Relaxed crystal structures

CsDy(SO4)2 (P-3m1), relaxed in r2SCAN:
{"group": "P-3m1", "cell": {"a": 5.458, "c": 8.594}, "sites": [["Cs", "1a", 0, 0, 0], ["Dy", "1b", 0, 0, 0.5], ["S", "2d", "1/3", "2/3", 0.2814], ["O", "2d", "1/3", "2/3", 0.1133], ["O", "6i", 0.1867, 0.8133, 0.3427]]}

CsAlSiO4 (P63), relaxed in r2SCAN:
{"group": "P6_3", "cell": {"a": 5.449, "c": 8.82}, "sites": [["Cs", "2a", 0, 0, 0.25], ["Al", "2b", "1/3", "2/3", 0.0596], ["Si", "2b", "1/3", "2/3", 0.4411], ["O", "2b", "1/3", "2/3", 0.2572], ["O", "6c", 0.5566, 0.5436, -0.0006]]}

CsBePO4 (P63mc), relaxed in r2SCAN:
{"group": "P6_3mc", "cell": {"a": 5.21, "c": 8.314}, "sites": [["Cs", "2a", 0, 0, 0], ["Be", "2b", "1/3", "2/3", 0.1747], ["P", "2b", "1/3", "2/3", 0.7927], ["O", "2b", "1/3", "2/3", 0.9768], ["O", "6c", 0.4939, 0.5061, 0.7333]]}

CsAlSiO4 (P31c), relaxed in r2SCAN:
{"group": "P31c", "cell": {"a": 5.448, "c": 8.82}, "sites": [["Cs", "2a", 0, 0, 0.25], ["Al", "2b", "1/3", "2/3", 0.0596], ["Si", "2b", "1/3", "2/3", 0.4411], ["O", "2b", "1/3", "2/3", 0.2572], ["O", "6c", 0.5572, 0.5443, -0.0006]]}
